Relaxed structures from a DFT study of Si substituting for Al at the coincidence interface of RuAl(110) with Ti-terminated TiN(111)

They can include metastable forms and reference structures, such as a clean host or a free molecule. Learned potentials proposed many of the starting structures, and made any amorphous part.

A periodic cell (Al77N63Ru78SiTi84), relaxed in r2SCAN with the first 68 atoms held:
303
Lattice="-2.9827 8.4365 0 -17.8964 -4.2182 0 0.049 0.2962 22.4024" pbc="T T T"
N -12.57 -0.913 18.349
N -15.535 -0.338 18.343
N -14.607 4.693 18.337
N -14.542 -3.151 18.364
N -17.485 -2.55 18.403
N -9.612 -1.518 18.416
N -18.515 0.248 18.357
N -7.617 0.705 18.439
N -10.617 1.309 18.4
N -13.598 1.882 18.378
N -16.556 2.457 18.387
N -19.497 3.048 18.406
N -8.658 3.514 18.415
N -11.647 4.104 18.364
N -3.623 5.074 18.389
N -6.622 5.694 18.447
N -4.571 7.875 18.431
N -4.587 0.071 18.464
N -2.596 2.283 18.455
N -5.631 2.909 18.454
N -9.627 6.313 18.472
Ti -12.896 -2.577 19.523
Ti -15.791 -1.997 19.533
Ti -11.995 2.434 19.497
Ti -0.883 2.808 19.515
Ti -14.958 3.036 19.514
Ti -12.997 5.222 19.54
Ti -4.922 6.165 19.546
Ti -7.98 -0.923 19.558
Ti -10.929 -0.317 19.562
Ti -13.887 0.222 19.587
Ti -2.849 0.608 19.623
Ti -16.855 0.752 19.596
Ti -5.904 1.201 19.615
Ti -8.972 1.828 19.593
Ti -3.946 3.429 19.582
Ti -17.883 3.623 19.553
Ti -7.011 4.033 19.61
Ti -10.038 4.619 19.611
Ti -1.94 5.539 19.564
Ti -7.95 6.827 19.589
Ti -2.895 8.449 19.572
Ru -15.34 4.634 21.64
Ru -18.453 4.808 21.649
Ru -12.335 0.42 21.672
Ru -9.36 0.365 21.673
Ru -15.378 0.53 21.69
Ru -18.414 0.641 21.697
Ru -0.652 0.641 21.748
Ru -12.19 4.625 21.726
Ru -3.452 4.836 21.716
Ru -6.486 0.363 21.788
Ru -9.165 4.659 21.817
Ru -6.302 4.822 21.774
Al -10.859 -1.746 21.929
Al -13.932 -1.593 21.899
Al -17.003 -1.483 21.92
Ru -3.638 0.549 21.852
Al -13.752 2.548 21.922
Al -10.732 2.527 21.921
Al -16.845 2.63 21.941
Al -7.798 2.546 21.99
Al -4.996 2.647 22.024
Al -2.088 2.718 21.974
Al -19.919 2.755 21.967
Al -10.791 6.669 22.092
Al -4.99 6.977 22.1
Al -7.888 6.814 22.215
Al -16.952 -3.952 1.534
Ru -15.445 -1.88 1.534
Ru -12.422 -1.935 1.527
Al -16.934 0.245 1.507
Al -13.906 0.187 1.492
Al -10.906 0.156 1.51
Ru -15.397 2.308 1.542
Al -16.916 4.435 1.489
Al -13.887 4.38 1.504
Al -2.03 4.483 1.545
Ru -9.427 -1.962 1.603
Ru -18.442 -1.842 1.587
Al -7.955 0.175 1.603
Al -2.043 0.268 1.625
Ru -12.383 2.272 1.556
Ru -9.413 2.278 1.6
Ru -6.461 2.311 1.645
Ru -18.424 2.361 1.561
Ru -3.509 2.355 1.633
Al -10.883 4.365 1.599
Al -4.965 4.452 1.624
Ru -3.507 6.599 1.638
Al -5.014 0.218 1.679
Al -7.899 4.405 1.665
Ru -9.44 6.493 1.735
Ru -6.459 6.566 1.74
Al -13.92 -1.905 3.646
Ru -18.416 0.222 3.647
Ru -15.419 0.207 3.607
Ru -12.415 0.195 3.616
Ru -18.4 4.437 3.634
Ru -15.41 4.417 3.62
Al -16.917 -1.892 3.68
Al -10.933 -1.915 3.684
Ru -9.439 0.194 3.676
Ru -6.474 0.204 3.748
Ru -0.505 0.228 3.694
Al -19.889 2.334 3.722
Al -16.914 2.32 3.662
Al -13.914 2.306 3.659
Al -10.92 2.306 3.708
Al -2.005 2.329 3.741
Ru -12.426 4.405 3.665
Ru -9.437 4.414 3.735
Ru -3.485 4.443 3.714
Ru -3.49 0.222 3.754
Al -7.951 2.314 3.761
Al -4.976 2.325 3.78
Ru -6.45 4.432 3.756
Al -10.951 6.524 3.781
Al -7.954 6.538 3.836
Al -4.961 6.549 3.809
Al -16.915 0.193 5.705
Al -13.924 0.207 5.678
Al -10.923 0.225 5.737
Al -16.901 4.418 5.736
Ru -18.388 -1.925 5.823
Ru -15.404 -1.917 5.761
Ru -12.42 -1.894 5.767
Ru -9.455 -1.882 5.84
Al -7.96 0.227 5.833
Al -1.977 0.197 5.836
Ru -18.394 2.296 5.806
Ru -15.425 2.312 5.761
Ru -12.44 2.333 5.78
Al -19.872 4.411 5.775
Al -13.927 4.433 5.751
Al -10.957 4.442 5.804
Al -1.99 4.406 5.799
Al -4.974 0.216 5.869
Ru -9.449 2.344 5.85
Ru -6.471 2.334 5.892
Ru -3.472 2.309 5.879
Al -7.96 4.442 5.859
Al -4.962 4.422 5.869
Ru -6.46 6.534 5.905
Ru -3.459 6.515 5.868
Ru -9.46 6.554 5.9
Al -13.88 -1.912 7.837
Ru -15.42 0.175 7.776
Ru -12.438 0.252 7.779
Al -16.852 -1.965 7.892
Al -10.936 -1.861 7.912
Ru -18.371 0.143 7.876
Ru -0.455 0.144 7.933
Ru -9.459 0.28 7.919
Al -16.912 2.29 7.892
Al -13.978 2.339 7.85
Al -10.994 2.382 7.913
Ru -18.371 4.385 7.882
Ru -15.415 4.434 7.868
Ru -12.462 4.47 7.912
Ru -3.448 0.187 7.984
Ru -6.468 0.251 7.993
Al -19.855 2.252 7.971
Al -4.959 2.298 7.993
Al -1.945 2.261 7.98
Al -7.981 2.376 8.013
Ru -6.458 4.441 8.018
Ru -3.477 4.377 8.006
Ru -9.493 4.478 7.952
Al -4.945 6.514 7.981
Al -10.97 6.596 8.003
Al -7.968 6.559 8.02
Al -13.94 0.223 9.7
Al -16.839 0.054 9.822
Al -11.037 0.374 9.821
Al -19.748 4.311 9.943
Al -16.83 4.39 9.892
Si -4.987 4.435 9.933
Al -14.026 4.498 9.922
Al -1.85 0.075 10.002
Al -4.901 0.202 10.022
Al -7.962 0.383 9.997
Al -1.869 4.277 9.958
Al -11.099 4.521 9.994
Al -8.122 4.504 9.999
Ru -15.207 -1.953 10.065
Ru -12.357 -1.76 10.127
Ru -15.53 2.213 10.144
Ru -12.665 2.382 10.096
Ru -18.201 -2.051 10.17
Ru -9.477 -1.745 10.244
Ru -18.386 2.209 10.194
Ru -3.404 2.27 10.248
Ru -9.637 2.42 10.187
Ru -3.447 6.332 10.219
Ru -6.437 6.473 10.218
Ru -9.491 6.641 10.239
Ru -6.426 2.493 10.275
Ti -12.956 -2.581 12.301
Ti -16.008 -1.988 12.292
Ti -13.891 0.232 12.325
Ti -11.8 2.437 12.305
Ti -1.045 2.829 12.346
Ti -14.828 3.024 12.304
Ti -3.967 3.447 12.327
Ti -17.897 3.631 12.334
Ti -12.868 5.229 12.32
Ti -4.986 6.298 12.322
Ti -7.951 6.831 12.327
Ti -7.929 -1.062 12.351
Ti -10.878 -0.457 12.358
Ti -3.064 0.617 12.378
Ti -16.919 0.894 12.368
Ti -5.959 1.19 12.388
Ti -8.842 1.829 12.378
Ti -6.88 4.019 12.388
Ti -9.845 4.622 12.423
Ti -2.003 5.734 12.351
Ti -3.063 8.466 12.4
N -12.213 0.743 13.443
N -16.263 -3.661 13.46
N -11.24 -2.085 13.476
N -14.271 -1.449 13.451
N -17.268 -0.817 13.484
N -9.244 0.135 13.5
N -1.373 1.171 13.51
N -15.218 1.363 13.468
N -4.315 1.773 13.538
N -18.217 1.983 13.526
N -13.18 3.541 13.497
N -2.347 4.008 13.501
N -16.209 4.148 13.459
N -5.285 4.599 13.519
N -8.24 5.173 13.536
N -11.221 5.746 13.516
N -6.284 -0.471 13.564
N -7.231 2.362 13.57
N -10.191 2.951 13.55
N -3.325 6.808 13.556
N -6.303 7.394 13.567
Ti -14.59 -3.134 14.643
Ti -17.567 -2.519 14.687
Ti -9.574 -1.546 14.701
Ti -12.575 -0.93 14.675
Ti -15.576 -0.32 14.668
Ti -18.569 0.303 14.702
Ti -7.615 0.675 14.744
Ti -10.571 1.275 14.692
Ti -13.543 1.863 14.656
Ti -2.65 2.301 14.714
Ti -16.535 2.493 14.677
Ti -19.528 3.116 14.707
Ti -11.567 4.093 14.725
Ti -14.569 4.7 14.673
Ti -3.64 5.134 14.714
Ti -6.621 5.711 14.724
Ti -9.578 6.296 14.733
Ti -4.634 7.932 14.746
Ti -4.64 0.086 14.769
Ti -5.607 2.892 14.752
Ti -8.572 3.498 14.764
N -12.907 -2.605 15.907
N -15.885 -2.003 15.922
N -10.922 -0.391 15.934
N -13.904 0.207 15.909
N -16.882 0.807 15.927
N -11.913 2.414 15.934
N -14.895 3.014 15.915
N -17.875 3.626 15.931
N -12.911 5.235 15.936
N -7.934 -0.99 15.98
N -2.973 0.625 15.99
N -5.949 1.226 16.004
N -8.928 1.82 15.977
N -0.98 2.824 15.953
N -3.966 3.431 15.979
N -6.943 4.042 15.997
N -9.926 4.641 15.98
N -1.973 5.637 15.956
N -4.959 6.249 15.985
N -7.935 6.85 16.004
N -2.966 8.452 15.959
Ti -14.214 -1.465 17.144
Ti -13.266 3.557 17.149
Ti -11.241 -2.057 17.171
Ti -17.206 -0.875 17.168
Ti -6.281 -0.45 17.239
Ti -9.281 0.164 17.214
Ti -12.261 0.759 17.183
Ti -1.292 1.14 17.227
Ti -15.222 1.345 17.189
Ti -18.198 1.922 17.197
Ti -7.27 2.356 17.239
Ti -10.272 2.962 17.19
Ti -2.314 3.941 17.206
Ti -16.231 4.163 17.155
Ti -5.304 4.564 17.235
Ti -19.195 4.759 17.193
Ti -11.269 5.781 17.224
Ti -3.27 6.755 17.213
Ti -6.265 7.377 17.246
Ti -4.268 1.754 17.27
Ti -8.296 5.193 17.258

A periodic cell (Al77N63Ru78SiTi84), relaxed in r2SCAN with the first 68 atoms held:
303
Lattice="-2.9827 8.4365 0 -17.8964 -4.2182 0 0.049 0.2962 22.4024" pbc="T T T"
N -12.57 -0.913 18.349
N -15.535 -0.338 18.343
N -14.607 4.693 18.337
N -14.542 -3.151 18.364
N -17.485 -2.55 18.403
N -9.612 -1.518 18.416
N -18.515 0.248 18.357
N -7.617 0.705 18.439
N -10.617 1.309 18.4
N -13.598 1.882 18.378
N -16.556 2.457 18.387
N -19.497 3.048 18.406
N -8.658 3.514 18.415
N -11.647 4.104 18.364
N -3.623 5.074 18.389
N -6.622 5.694 18.447
N -4.571 7.875 18.431
N -4.587 0.071 18.464
N -2.596 2.283 18.455
N -5.631 2.909 18.454
N -9.627 6.313 18.472
Ti -12.896 -2.577 19.523
Ti -15.791 -1.997 19.533
Ti -11.995 2.434 19.497
Ti -0.883 2.808 19.515
Ti -14.958 3.036 19.514
Ti -12.997 5.222 19.54
Ti -4.922 6.165 19.546
Ti -7.98 -0.923 19.558
Ti -10.929 -0.317 19.562
Ti -13.887 0.222 19.587
Ti -2.849 0.608 19.623
Ti -16.855 0.752 19.596
Ti -5.904 1.201 19.615
Ti -8.972 1.828 19.593
Ti -3.946 3.429 19.582
Ti -17.883 3.623 19.553
Ti -7.011 4.033 19.61
Ti -10.038 4.619 19.611
Ti -1.94 5.539 19.564
Ti -7.95 6.827 19.589
Ti -2.895 8.449 19.572
Ru -15.34 4.634 21.64
Ru -18.453 4.808 21.649
Ru -12.335 0.42 21.672
Ru -9.36 0.365 21.673
Ru -15.378 0.53 21.69
Ru -18.414 0.641 21.697
Ru -0.652 0.641 21.748
Ru -12.19 4.625 21.726
Ru -3.452 4.836 21.716
Ru -6.486 0.363 21.788
Ru -9.165 4.659 21.817
Ru -6.302 4.822 21.774
Al -10.859 -1.746 21.929
Al -13.932 -1.593 21.899
Al -17.003 -1.483 21.92
Ru -3.638 0.549 21.852
Al -13.752 2.548 21.922
Al -10.732 2.527 21.921
Al -16.845 2.63 21.941
Al -7.798 2.546 21.99
Al -4.996 2.647 22.024
Al -2.088 2.718 21.974
Al -19.919 2.755 21.967
Al -10.791 6.669 22.092
Al -4.99 6.977 22.1
Al -7.888 6.814 22.215
Al -16.952 -3.953 1.535
Ru -15.445 -1.881 1.534
Ru -12.422 -1.936 1.526
Al -16.935 0.244 1.509
Al -13.908 0.186 1.492
Al -10.905 0.156 1.509
Ru -15.397 2.307 1.542
Al -16.916 4.434 1.489
Al -13.887 4.379 1.504
Al -2.029 4.483 1.545
Ru -9.427 -1.963 1.602
Ru -18.442 -1.842 1.587
Al -7.955 0.174 1.602
Al -2.043 0.268 1.626
Ru -12.383 2.271 1.555
Ru -9.413 2.278 1.6
Ru -6.461 2.311 1.646
Ru -18.424 2.36 1.561
Ru -3.508 2.355 1.633
Al -10.883 4.365 1.599
Al -4.963 4.452 1.626
Ru -3.506 6.599 1.639
Al -5.013 0.219 1.679
Al -7.899 4.405 1.664
Ru -9.439 6.493 1.735
Ru -6.459 6.566 1.74
Al -13.92 -1.907 3.645
Ru -15.42 0.205 3.608
Ru -12.416 0.193 3.614
Ru -18.4 4.435 3.634
Ru -15.41 4.415 3.619
Al -16.916 -1.894 3.678
Al -10.933 -1.916 3.683
Ru -18.418 0.221 3.652
Ru -9.438 0.193 3.675
Ru -6.472 0.203 3.748
Ru -0.506 0.228 3.695
Al -19.89 2.333 3.724
Al -16.913 2.318 3.66
Al -13.914 2.304 3.658
Al -10.921 2.304 3.706
Al -2.005 2.329 3.743
Ru -12.426 4.403 3.665
Ru -9.438 4.413 3.733
Ru -3.48 4.443 3.716
Ru -3.49 0.223 3.756
Al -7.949 2.313 3.763
Al -4.976 2.325 3.779
Ru -6.451 4.432 3.755
Al -10.951 6.523 3.78
Al -7.952 6.538 3.838
Al -4.961 6.549 3.809
Al -16.919 0.189 5.712
Al -13.923 0.203 5.676
Al -10.926 0.221 5.731
Al -16.901 4.414 5.735
Ru -18.383 -1.922 5.82
Ru -15.404 -1.921 5.76
Ru -12.42 -1.899 5.764
Ru -9.455 -1.885 5.837
Al -7.958 0.225 5.831
Al -1.975 0.2 5.838
Ru -18.39 2.291 5.804
Ru -15.425 2.307 5.761
Ru -12.439 2.33 5.778
Ru -9.451 2.341 5.847
Al -19.871 4.408 5.776
Al -13.928 4.429 5.751
Al -10.955 4.44 5.806
Al -1.984 4.405 5.816
Al -4.973 0.215 5.873
Ru -6.465 2.331 5.896
Ru -3.479 2.311 5.88
Al -7.965 4.441 5.853
Al -4.959 4.424 5.859
Ru -6.457 6.54 5.909
Ru -3.463 6.515 5.869
Ru -9.462 6.553 5.899
Al -13.878 -1.916 7.832
Ru -15.42 0.17 7.775
Ru -12.438 0.248 7.776
Al -13.978 2.335 7.848
Al -16.849 -1.966 7.89
Al -10.939 -1.869 7.908
Ru -18.386 0.135 7.938
Ru -0.45 0.145 7.936
Ru -9.467 0.271 7.907
Al -19.848 2.269 7.945
Al -16.912 2.278 7.892
Al -10.995 2.379 7.912
Ru -18.367 4.38 7.885
Ru -15.418 4.427 7.868
Ru -12.464 4.466 7.911
Ru -3.446 0.194 7.988
Ru -6.468 0.251 7.993
Al -1.939 2.248 7.951
Al -4.956 2.316 8.029
Al -7.991 2.367 8.007
Ru -6.481 4.44 7.967
Ru -3.436 4.38 8.006
Ru -9.494 4.476 7.957
Al -4.944 6.499 8.006
Al -10.97 6.592 8.003
Al -7.97 6.564 8.022
Al -13.937 0.217 9.698
Al -16.792 0.042 9.84
Al -11.036 0.37 9.817
Si -1.914 4.302 9.905
Al -16.832 4.37 9.893
Al -14.027 4.491 9.921
Al -1.84 0.094 10.007
Al -4.897 0.226 10.025
Al -7.995 0.353 9.983
Al -19.74 4.297 9.954
Al -5.033 4.417 9.985
Al -11.099 4.516 9.992
Al -8.078 4.499 9.992
Ru -15.197 -1.973 10.063
Ru -12.355 -1.764 10.125
Ru -15.529 2.217 10.144
Ru -12.666 2.375 10.095
Ru -18.207 -2.015 10.153
Ru -9.484 -1.759 10.239
Ru -18.396 2.12 10.181
Ru -9.642 2.419 10.186
Ru -3.41 6.361 10.21
Ru -6.454 6.526 10.223
Ru -9.492 6.633 10.242
Ru -3.319 2.318 10.252
Ru -6.493 2.401 10.273
Ti -12.958 -2.581 12.297
Ti -16.01 -1.986 12.287
Ti -13.892 0.232 12.323
Ti -11.8 2.438 12.304
Ti -1.054 2.838 12.321
Ti -14.828 3.026 12.306
Ti -17.898 3.632 12.338
Ti -12.869 5.23 12.32
Ti -2 5.725 12.317
Ti -4.981 6.304 12.317
Ti -7.952 6.837 12.326
Ti -7.928 -1.064 12.352
Ti -10.878 -0.455 12.356
Ti -3.06 0.616 12.388
Ti -16.914 0.899 12.374
Ti -5.964 1.194 12.393
Ti -8.841 1.833 12.375
Ti -3.959 3.43 12.36
Ti -6.881 4.021 12.406
Ti -9.843 4.624 12.416
Ti -3.062 8.469 12.403
N -14.272 -1.448 13.449
N -12.213 0.743 13.441
N -16.263 -3.66 13.459
N -11.241 -2.084 13.475
N -17.271 -0.815 13.479
N -9.244 0.136 13.498
N -1.371 1.176 13.506
N -15.215 1.365 13.47
N -4.315 1.77 13.545
N -18.22 1.983 13.52
N -10.19 2.953 13.549
N -13.18 3.542 13.497
N -2.344 4.01 13.499
N -16.212 4.149 13.457
N -5.283 4.6 13.528
N -8.24 5.175 13.536
N -11.221 5.747 13.514
N -3.321 6.806 13.55
N -6.286 -0.47 13.566
N -7.232 2.364 13.578
N -6.302 7.395 13.57
Ti -14.592 -3.133 14.641
Ti -17.568 -2.516 14.681
Ti -9.575 -1.544 14.7
Ti -12.575 -0.93 14.673
Ti -15.574 -0.319 14.669
Ti -18.571 0.305 14.695
Ti -7.616 0.677 14.743
Ti -10.57 1.276 14.69
Ti -13.542 1.864 14.655
Ti -2.644 2.296 14.719
Ti -16.536 2.495 14.679
Ti -19.528 3.114 14.701
Ti -11.567 4.094 14.724
Ti -14.57 4.702 14.672
Ti -3.643 5.138 14.712
Ti -6.616 5.713 14.726
Ti -9.577 6.296 14.732
Ti -4.632 7.934 14.747
Ti -4.642 0.087 14.771
Ti -5.606 2.893 14.758
Ti -8.573 3.5 14.766
N -12.908 -2.605 15.907
N -15.886 -2.003 15.92
N -10.923 -0.391 15.934
N -13.904 0.207 15.909
N -16.883 0.808 15.926
N -11.913 2.414 15.933
N -14.896 3.014 15.915
N -17.877 3.626 15.93
N -12.911 5.236 15.935
N -7.934 -0.99 15.98
N -2.971 0.625 15.992
N -5.949 1.226 16.007
N -8.929 1.821 15.978
N -0.978 2.824 15.951
N -3.964 3.432 15.98
N -6.944 4.043 15.999
N -9.926 4.642 15.981
N -1.972 5.638 15.954
N -4.956 6.25 15.986
N -7.936 6.849 16.005
N -2.965 8.453 15.957
Ti -14.214 -1.465 17.144
Ti -13.266 3.558 17.149
Ti -11.241 -2.057 17.171
Ti -17.207 -0.875 17.167
Ti -6.282 -0.45 17.24
Ti -9.282 0.164 17.214
Ti -12.261 0.759 17.182
Ti -1.291 1.141 17.227
Ti -15.223 1.345 17.189
Ti -18.198 1.922 17.197
Ti -7.27 2.356 17.241
Ti -10.272 2.962 17.19
Ti -2.313 3.942 17.205
Ti -16.231 4.163 17.155
Ti -5.304 4.565 17.237
Ti -19.194 4.759 17.192
Ti -11.268 5.781 17.223
Ti -3.269 6.755 17.212
Ti -6.265 7.378 17.245
Ti -4.267 1.755 17.271
Ti -8.296 5.194 17.259

A periodic cell (Al77N63Ru78SiTi84), relaxed in r2SCAN with the first 68 atoms held:
303
Lattice="-2.9827 8.4365 0 -17.8964 -4.2182 0 0.049 0.2962 22.4024" pbc="T T T"
N -12.57 -0.913 18.349
N -15.535 -0.338 18.343
N -14.607 4.693 18.337
N -14.542 -3.151 18.364
N -17.485 -2.55 18.403
N -9.612 -1.518 18.416
N -18.515 0.248 18.357
N -7.617 0.705 18.439
N -10.617 1.309 18.4
N -13.598 1.882 18.378
N -16.556 2.457 18.387
N -19.497 3.048 18.406
N -8.658 3.514 18.415
N -11.647 4.104 18.364
N -3.623 5.074 18.389
N -6.622 5.694 18.447
N -4.571 7.875 18.431
N -4.587 0.071 18.464
N -2.596 2.283 18.455
N -5.631 2.909 18.454
N -9.627 6.313 18.472
Ti -12.896 -2.577 19.523
Ti -15.791 -1.997 19.533
Ti -11.995 2.434 19.497
Ti -0.883 2.808 19.515
Ti -14.958 3.036 19.514
Ti -12.997 5.222 19.54
Ti -4.922 6.165 19.546
Ti -7.98 -0.923 19.558
Ti -10.929 -0.317 19.562
Ti -13.887 0.222 19.587
Ti -2.849 0.608 19.623
Ti -16.855 0.752 19.596
Ti -5.904 1.201 19.615
Ti -8.972 1.828 19.593
Ti -3.946 3.429 19.582
Ti -17.883 3.623 19.553
Ti -7.011 4.033 19.61
Ti -10.038 4.619 19.611
Ti -1.94 5.539 19.564
Ti -7.95 6.827 19.589
Ti -2.895 8.449 19.572
Ru -15.34 4.634 21.64
Ru -18.453 4.808 21.649
Ru -12.335 0.42 21.672
Ru -9.36 0.365 21.673
Ru -15.378 0.53 21.69
Ru -18.414 0.641 21.697
Ru -0.652 0.641 21.748
Ru -12.19 4.625 21.726
Ru -3.452 4.836 21.716
Ru -6.486 0.363 21.788
Ru -9.165 4.659 21.817
Ru -6.302 4.822 21.774
Al -10.859 -1.746 21.929
Al -13.932 -1.593 21.899
Al -17.003 -1.483 21.92
Ru -3.638 0.549 21.852
Al -13.752 2.548 21.922
Al -10.732 2.527 21.921
Al -16.845 2.63 21.941
Al -7.798 2.546 21.99
Al -4.996 2.647 22.024
Al -2.088 2.718 21.974
Al -19.919 2.755 21.967
Al -10.791 6.669 22.092
Al -4.99 6.977 22.1
Al -7.888 6.814 22.215
Al -16.954 -3.951 1.535
Ru -15.448 -1.879 1.534
Ru -12.425 -1.935 1.527
Al -16.937 0.247 1.508
Al -13.91 0.188 1.493
Al -10.91 0.157 1.51
Ru -15.4 2.309 1.542
Al -16.92 4.436 1.491
Al -13.891 4.381 1.505
Al -2.032 4.485 1.544
Ru -9.431 -1.962 1.603
Ru -18.444 -1.84 1.586
Al -7.959 0.175 1.601
Al -2.045 0.27 1.625
Ru -12.386 2.273 1.557
Ru -9.416 2.279 1.6
Ru -6.465 2.313 1.646
Ru -18.427 2.363 1.56
Ru -3.512 2.356 1.632
Al -10.887 4.366 1.599
Al -4.969 4.454 1.623
Ru -3.509 6.601 1.638
Al -5.018 0.22 1.677
Al -7.904 4.406 1.664
Ru -9.442 6.494 1.735
Ru -6.462 6.568 1.739
Al -13.926 -1.903 3.646
Ru -18.422 0.225 3.646
Ru -15.425 0.209 3.608
Ru -12.423 0.196 3.617
Ru -18.407 4.44 3.638
Ru -15.417 4.419 3.621
Al -16.922 -1.889 3.679
Al -10.94 -1.913 3.685
Ru -9.446 0.195 3.676
Ru -6.48 0.206 3.746
Ru -0.51 0.233 3.697
Al -19.895 2.337 3.723
Al -16.919 2.323 3.66
Al -13.921 2.308 3.66
Al -10.928 2.307 3.708
Al -2.013 2.333 3.74
Ru -12.433 4.407 3.666
Ru -9.444 4.415 3.735
Ru -3.49 4.447 3.709
Ru -3.497 0.225 3.752
Al -7.956 2.315 3.763
Al -4.982 2.328 3.78
Ru -6.458 4.433 3.753
Al -10.958 6.525 3.78
Al -7.96 6.539 3.837
Al -4.968 6.553 3.806
Al -16.924 0.196 5.706
Al -13.936 0.209 5.681
Al -10.936 0.224 5.736
Al -16.913 4.422 5.741
Ru -18.4 -1.921 5.819
Ru -15.412 -1.917 5.762
Ru -12.431 -1.893 5.768
Ru -9.464 -1.882 5.839
Al -7.97 0.227 5.831
Al -1.986 0.203 5.833
Ru -18.399 2.305 5.806
Ru -15.435 2.317 5.763
Ru -12.449 2.334 5.781
Ru -9.46 2.343 5.848
Al -19.878 4.415 5.788
Al -13.936 4.435 5.751
Al -10.965 4.443 5.807
Al -1.995 4.415 5.792
Al -4.985 0.218 5.864
Ru -6.476 2.332 5.894
Ru -3.484 2.312 5.882
Al -7.972 4.442 5.856
Al -4.97 4.427 5.856
Ru -6.467 6.541 5.905
Ru -3.474 6.528 5.864
Ru -9.47 6.554 5.899
Al -13.895 -1.907 7.837
Ru -15.437 0.184 7.783
Ru -12.454 0.255 7.782
Al -16.867 -1.941 7.865
Al -10.951 -1.861 7.91
Ru -18.38 0.152 7.884
Ru -9.478 0.276 7.911
Al -19.863 2.254 7.94
Al -16.928 2.302 7.894
Al -13.992 2.341 7.853
Al -11.008 2.383 7.914
Ru -18.403 4.392 7.938
Ru -15.431 4.436 7.868
Ru -12.476 4.47 7.913
Ru -3.461 0.195 7.971
Ru -0.452 0.151 7.96
Ru -6.48 0.25 7.987
Al -4.969 2.318 8.025
Al -1.947 2.265 7.982
Al -8 2.37 8.009
Ru -6.49 4.442 7.973
Ru -3.459 4.389 7.959
Ru -9.506 4.477 7.957
Al -4.955 6.504 8
Al -10.982 6.594 8.004
Al -7.981 6.562 8.02
Al -13.965 0.216 9.704
Al -16.873 0.054 9.833
Al -11.054 0.375 9.821
Si -19.798 4.317 9.884
Al -16.808 4.407 9.906
Al -14.033 4.501 9.922
Al -1.899 0.092 9.988
Al -4.918 0.209 10.017
Al -7.995 0.36 9.985
Al -1.905 4.313 9.959
Al -4.985 4.428 9.973
Al -11.111 4.517 9.995
Al -8.091 4.496 9.992
Ru -15.238 -1.978 10.061
Ru -12.376 -1.757 10.121
Ru -12.688 2.38 10.101
Ru -18.17 -2.098 10.161
Ru -9.497 -1.751 10.242
Ru -15.563 2.205 10.151
Ru -18.434 2.309 10.191
Ru -9.654 2.418 10.187
Ru -3.415 6.449 10.2
Ru -6.462 6.512 10.222
Ru -9.503 6.629 10.243
Ru -3.372 2.253 10.261
Ru -6.494 2.419 10.275
Ti -12.948 -2.581 12.303
Ti -15.994 -1.98 12.299
Ti -13.883 0.235 12.326
Ti -11.799 2.438 12.303
Ti -1.037 2.823 12.338
Ti -14.826 3.023 12.303
Ti -17.887 3.629 12.324
Ti -12.863 5.227 12.321
Ti -4.976 6.303 12.315
Ti -7.948 6.833 12.327
Ti -7.923 -1.064 12.351
Ti -10.87 -0.456 12.357
Ti -3.057 0.615 12.385
Ti -16.912 0.896 12.373
Ti -5.955 1.196 12.392
Ti -8.837 1.834 12.375
Ti -3.949 3.43 12.361
Ti -6.876 4.019 12.399
Ti -9.841 4.622 12.416
Ti -1.997 5.722 12.369
Ti -3.038 8.461 12.356
N -12.208 0.744 13.443
N -19.237 4.774 13.448
N -11.235 -2.084 13.475
N -14.265 -1.448 13.451
N -17.263 -0.818 13.483
N -9.239 0.137 13.498
N -1.359 1.165 13.5
N -15.213 1.363 13.469
N -4.309 1.768 13.548
N -18.212 1.983 13.523
N -10.188 2.952 13.549
N -13.178 3.541 13.498
N -2.336 4.003 13.511
N -16.204 4.148 13.462
N -5.278 4.597 13.525
N -8.236 5.173 13.535
N -11.218 5.747 13.514
N -3.317 6.808 13.547
N -6.281 -0.469 13.565
N -7.228 2.363 13.576
N -6.297 7.392 13.568
Ti -14.582 -3.133 14.645
Ti -17.563 -2.523 14.678
Ti -9.572 -1.544 14.7
Ti -12.572 -0.93 14.674
Ti -15.571 -0.321 14.67
Ti -18.565 0.298 14.703
Ti -7.611 0.676 14.743
Ti -10.567 1.276 14.69
Ti -13.54 1.864 14.658
Ti -2.639 2.297 14.718
Ti -16.534 2.493 14.677
Ti -19.522 3.116 14.701
Ti -11.563 4.094 14.724
Ti -14.564 4.701 14.674
Ti -3.639 5.132 14.716
Ti -6.611 5.711 14.723
Ti -9.574 6.296 14.731
Ti -4.621 7.93 14.738
Ti -4.637 0.084 14.771
Ti -5.603 2.893 14.757
Ti -8.569 3.499 14.765
N -12.905 -2.605 15.907
N -15.883 -2.005 15.92
N -10.92 -0.39 15.934
N -13.901 0.207 15.91
N -16.879 0.807 15.927
N -11.911 2.414 15.934
N -14.893 3.014 15.915
N -17.873 3.626 15.93
N -12.908 5.235 15.936
N -7.932 -0.99 15.98
N -2.967 0.622 15.989
N -5.946 1.225 16.006
N -8.926 1.821 15.978
N -0.974 2.821 15.953
N -3.96 3.43 15.981
N -6.941 4.042 15.998
N -9.924 4.642 15.98
N -1.969 5.638 15.956
N -4.954 6.25 15.985
N -7.933 6.849 16.004
N -2.962 8.451 15.954
Ti -14.213 -1.465 17.145
Ti -13.265 3.557 17.149
Ti -11.24 -2.057 17.171
Ti -17.205 -0.876 17.167
Ti -6.281 -0.45 17.24
Ti -9.28 0.164 17.214
Ti -12.26 0.759 17.183
Ti -1.29 1.139 17.225
Ti -15.221 1.345 17.19
Ti -18.197 1.922 17.198
Ti -7.27 2.355 17.24
Ti -10.271 2.962 17.19
Ti -2.312 3.941 17.207
Ti -16.231 4.162 17.155
Ti -5.303 4.565 17.236
Ti -19.194 4.759 17.191
Ti -11.267 5.781 17.223
Ti -3.269 6.755 17.212
Ti -6.263 7.377 17.245
Ti -4.267 1.754 17.271
Ti -8.295 5.194 17.258
